Relaxed crystal structures

Cu2NiSiO5 (C2/c), relaxed in r2SCAN+U:
{"group": "C2/c", "cell": {"a": 6.983, "b": 8.192, "c": 7.28, "beta": 114.55}, "sites": [["Cu", "8f", 0.1021, 0.8019, 0.138], ["Ni", "4b", 0, 0.5, 0], ["Si", "4e", 0, 0.168, 0.25], ["O", "8f", 0.172, 0.0662, 0.4381], ["O", "8f", 0.1138, 0.2867, 0.143], ["O", "4e", 0, 0.632, 0.25]]}
